Relaxed structures from a DFT study of SiCl2F2 adsorbed on Si-terminated Mo5Si3(110)

They can include metastable forms and reference structures, such as a clean host or a free molecule. Learned potentials proposed many of the starting structures, and made any amorphous part.

A slab (Cl2F2Mo30Si25), relaxed in rev-vdW-DF2 with the first 21 atoms held:
59
Lattice="10.0396 0 0 -0.743 10.012 0 0 0 25" pbc="T T F"
Si 9.141 0.834 6
Si 7.344 2.503 6
Si 5.547 4.172 6
Si 3.75 5.84 6
Si 1.953 7.509 6
Si 0.156 9.178 6
Mo 6.842 0.161 7.01
Mo 1.4 1.508 7.01
Mo 3.248 3.498 7.01
Mo 7.846 4.845 7.01
Mo -0.346 6.835 7.01
Mo 4.251 8.183 7.01
Si 4.121 0.834 7.129
Si 0.527 4.172 7.129
Si 6.973 7.509 7.129
Mo 8.93 2.409 8.058
Mo 5.758 2.597 8.058
Mo 5.335 5.746 8.058
Mo 2.164 5.935 8.058
Mo 1.741 9.083 8.058
Mo 8.61 9.272 8.058
Mo 5.002 0.017 9.432
Si 0.777 0.835 9.377
Si 7.466 0.833 9.375
Mo 3.24 1.653 9.432
Mo 1.408 3.354 9.433
Si 3.872 4.17 9.377
Si 7.221 4.174 9.377
Mo -0.354 4.99 9.433
Mo 7.853 6.691 9.433
Si 0.278 7.508 9.377
Si 3.627 7.511 9.376
Mo 6.091 8.326 9.432
Mo 8.948 2.427 10.72
Mo 5.741 2.58 10.723
Mo 5.352 5.764 10.724
Mo 2.146 5.915 10.722
Mo 1.757 9.101 10.725
Mo 8.592 9.254 10.723
Mo 6.842 0.16 11.731
Mo 1.401 1.51 11.735
Mo 3.246 3.496 11.736
Mo 7.847 4.847 11.736
Mo -0.348 6.832 11.735
Mo 4.252 8.183 11.733
Si 4.121 0.834 11.847
Si 0.527 4.171 11.853
Si 6.972 7.509 11.851
Si 7.347 2.504 12.747
Si 9.141 0.835 12.755
Si 5.547 4.171 12.755
Si 3.748 5.84 12.754
Si 1.952 7.506 12.752
Si 0.153 9.176 12.753
F 5.266 9.13 15.305
Cl 3.294 0.244 15.652
F 5.892 1.629 15.802
Si 5.252 0.223 16.153
Cl 4.781 9.854 18.118

A slab (Cl2F2Mo30Si25), relaxed in rev-vdW-DF2 with the first 21 atoms held:
59
Lattice="10.0396 0 0 -0.743 10.012 0 0 0 25" pbc="T T F"
Si 9.141 0.834 6
Si 7.344 2.503 6
Si 5.547 4.172 6
Si 3.75 5.84 6
Si 1.953 7.509 6
Si 0.156 9.178 6
Mo 6.842 0.161 7.01
Mo 1.4 1.508 7.01
Mo 3.248 3.498 7.01
Mo 7.846 4.845 7.01
Mo -0.346 6.835 7.01
Mo 4.251 8.183 7.01
Si 4.121 0.834 7.129
Si 0.527 4.172 7.129
Si 6.973 7.509 7.129
Mo 8.93 2.409 8.058
Mo 5.758 2.597 8.058
Mo 5.335 5.746 8.058
Mo 2.164 5.935 8.058
Mo 1.741 9.083 8.058
Mo 8.61 9.272 8.058
Mo 5.002 0.017 9.432
Si 0.777 0.835 9.376
Si 7.466 0.833 9.376
Mo 3.24 1.653 9.432
Mo 1.408 3.354 9.433
Si 3.872 4.17 9.377
Si 7.221 4.174 9.377
Mo -0.354 4.99 9.433
Mo 7.854 6.691 9.433
Si 0.278 7.508 9.377
Si 3.626 7.511 9.376
Mo 6.091 8.326 9.432
Mo 8.948 2.428 10.72
Mo 5.741 2.58 10.724
Mo 5.351 5.764 10.724
Mo 2.146 5.915 10.723
Mo 1.757 9.101 10.725
Mo 8.592 9.255 10.723
Mo 6.841 0.16 11.732
Mo 1.401 1.51 11.734
Mo 3.247 3.496 11.735
Mo 7.847 4.847 11.737
Mo -0.348 6.832 11.736
Mo 4.253 8.183 11.733
Si 4.121 0.834 11.847
Si 6.973 7.508 11.848
Si 0.527 4.171 11.853
Si 7.348 2.504 12.748
Si 9.141 0.837 12.754
Si 5.547 4.172 12.756
Si 3.748 5.84 12.754
Si 1.953 7.507 12.753
Si 0.153 9.176 12.754
Cl 3.28 0.311 15.627
Cl 5.569 8.892 15.62
F 5.826 1.788 15.797
Si 5.187 0.423 16.287
F 5.196 0.431 17.869

A slab (Cl2F2Mo30Si25), relaxed in rev-vdW-DF2 with the first 21 atoms held:
59
Lattice="10.0396 0 0 -0.743 10.012 0 0 0 25" pbc="T T F"
Si 9.141 0.834 6
Si 7.344 2.503 6
Si 5.547 4.172 6
Si 3.75 5.84 6
Si 1.953 7.509 6
Si 0.156 9.178 6
Mo 6.842 0.161 7.01
Mo 1.4 1.508 7.01
Mo 3.248 3.498 7.01
Mo 7.846 4.845 7.01
Mo -0.346 6.835 7.01
Mo 4.251 8.183 7.01
Si 4.121 0.834 7.129
Si 0.527 4.172 7.129
Si 6.973 7.509 7.129
Mo 8.93 2.409 8.058
Mo 5.758 2.597 8.058
Mo 5.335 5.746 8.058
Mo 2.164 5.935 8.058
Mo 1.741 9.083 8.058
Mo 8.61 9.272 8.058
Mo 5.002 0.016 9.433
Si 0.775 0.837 9.377
Si 7.467 0.833 9.377
Mo 3.24 1.652 9.433
Mo 1.408 3.353 9.432
Si 3.872 4.17 9.377
Si 7.222 4.173 9.377
Mo -0.354 4.989 9.432
Mo 7.853 6.691 9.432
Si 0.278 7.507 9.375
Si 3.628 7.51 9.377
Mo 6.091 8.327 9.433
Mo 8.945 2.426 10.725
Mo 5.74 2.577 10.721
Mo 5.352 5.764 10.725
Mo 2.148 5.916 10.723
Mo 1.758 9.102 10.721
Mo 8.592 9.254 10.723
Mo 6.839 0.158 11.735
Mo 1.401 1.508 11.735
Mo 3.245 3.495 11.735
Mo 7.847 4.847 11.735
Mo -0.347 6.834 11.73
Mo 4.252 8.183 11.736
Si 0.526 4.172 11.847
Si 4.12 0.834 11.852
Si 6.972 7.509 11.851
Si 1.952 7.51 12.748
Si 9.139 0.832 12.754
Si 7.34 2.502 12.752
Si 5.545 4.168 12.753
Si 3.748 5.839 12.757
Si 0.156 9.176 12.754
F 8.162 5.658 15.319
Cl 0.025 3.413 15.63
F 0.554 6.311 15.798
Si 9.454 5.269 16.151
Cl 9.025 5.396 18.122

A slab (Cl2F2Mo30Si25), relaxed in rev-vdW-DF2 with the first 21 atoms held:
59
Lattice="10.0396 0 0 -0.743 10.012 0 0 0 25" pbc="T T F"
Si 9.141 0.834 6
Si 7.344 2.503 6
Si 5.547 4.172 6
Si 3.75 5.84 6
Si 1.953 7.509 6
Si 0.156 9.178 6
Mo 6.842 0.161 7.01
Mo 1.4 1.508 7.01
Mo 3.248 3.498 7.01
Mo 7.846 4.845 7.01
Mo -0.346 6.835 7.01
Mo 4.251 8.183 7.01
Si 4.121 0.834 7.129
Si 0.527 4.172 7.129
Si 6.973 7.509 7.129
Mo 8.93 2.409 8.058
Mo 5.758 2.597 8.058
Mo 5.335 5.746 8.058
Mo 2.164 5.935 8.058
Mo 1.741 9.083 8.058
Mo 8.61 9.272 8.058
Mo 5.003 0.016 9.432
Si 0.777 0.835 9.377
Si 7.467 0.833 9.377
Mo 3.241 1.652 9.431
Mo 1.407 3.353 9.432
Si 3.872 4.17 9.376
Si 7.222 4.173 9.377
Mo -0.354 4.99 9.433
Mo 7.854 6.691 9.433
Si 0.279 7.507 9.377
Si 3.626 7.511 9.376
Mo 6.092 8.327 9.433
Mo 8.946 2.426 10.724
Mo 5.742 2.579 10.724
Mo 5.353 5.766 10.72
Mo 2.148 5.916 10.723
Mo 1.758 9.101 10.725
Mo 8.592 9.252 10.723
Mo 6.84 0.159 11.735
Mo 1.401 1.509 11.733
Mo 3.247 3.497 11.732
Mo 7.846 4.846 11.737
Mo -0.349 6.833 11.736
Mo 4.253 8.183 11.734
Si 4.121 0.834 11.846
Si 0.526 4.173 11.847
Si 6.972 7.509 11.853
Si 5.547 4.175 12.748
Si 9.141 0.832 12.754
Si 7.344 2.503 12.757
Si 3.752 5.84 12.754
Si 1.952 7.506 12.754
Si 0.154 9.178 12.754
Cl 1.917 2.793 15.616
Cl 3.002 9.994 15.608
F 4.861 2.703 15.842
Si 3.587 1.877 16.296
F 3.566 1.861 17.878

A slab (Cl2F2Mo30Si25), relaxed in rev-vdW-DF2 with the first 21 atoms held:
59
Lattice="10.0396 0 0 -0.743 10.012 0 0 0 25" pbc="T T F"
Si 9.141 0.834 6
Si 7.344 2.503 6
Si 5.547 4.172 6
Si 3.75 5.84 6
Si 1.953 7.509 6
Si 0.156 9.178 6
Mo 6.842 0.161 7.01
Mo 1.4 1.508 7.01
Mo 3.248 3.498 7.01
Mo 7.846 4.845 7.01
Mo -0.346 6.835 7.01
Mo 4.251 8.183 7.01
Si 4.121 0.834 7.129
Si 0.527 4.172 7.129
Si 6.973 7.509 7.129
Mo 8.93 2.409 8.058
Mo 5.758 2.597 8.058
Mo 5.335 5.746 8.058
Mo 2.164 5.935 8.058
Mo 1.741 9.083 8.058
Mo 8.61 9.272 8.058
Mo 5.003 0.016 9.431
Si 0.777 0.835 9.377
Si 7.467 0.833 9.377
Mo 3.24 1.652 9.432
Mo 1.407 3.353 9.433
Si 3.872 4.17 9.375
Si 7.222 4.173 9.377
Mo -0.354 4.99 9.434
Mo 7.854 6.691 9.433
Si 0.279 7.507 9.377
Si 3.626 7.511 9.376
Mo 6.092 8.327 9.433
Mo 8.947 2.427 10.725
Mo 5.742 2.579 10.723
Mo 5.352 5.766 10.72
Mo 2.147 5.916 10.723
Mo 1.758 9.101 10.725
Mo 8.592 9.252 10.723
Mo 6.84 0.158 11.735
Mo 1.401 1.509 11.734
Mo 3.247 3.497 11.731
Mo 7.847 4.846 11.736
Mo -0.349 6.833 11.735
Mo 4.253 8.183 11.734
Si 4.121 0.834 11.846
Si 0.527 4.171 11.852
Si 6.972 7.509 11.852
Si 5.547 4.174 12.747
Si 9.141 0.832 12.754
Si 7.343 2.502 12.756
Si 3.751 5.839 12.755
Si 1.951 7.506 12.753
Si 0.153 9.177 12.753
F 2.15 2.422 15.349
Cl 3.013 9.964 15.617
F 4.649 2.756 15.807
Si 3.39 1.863 16.163
Cl 3.005 2.022 18.14
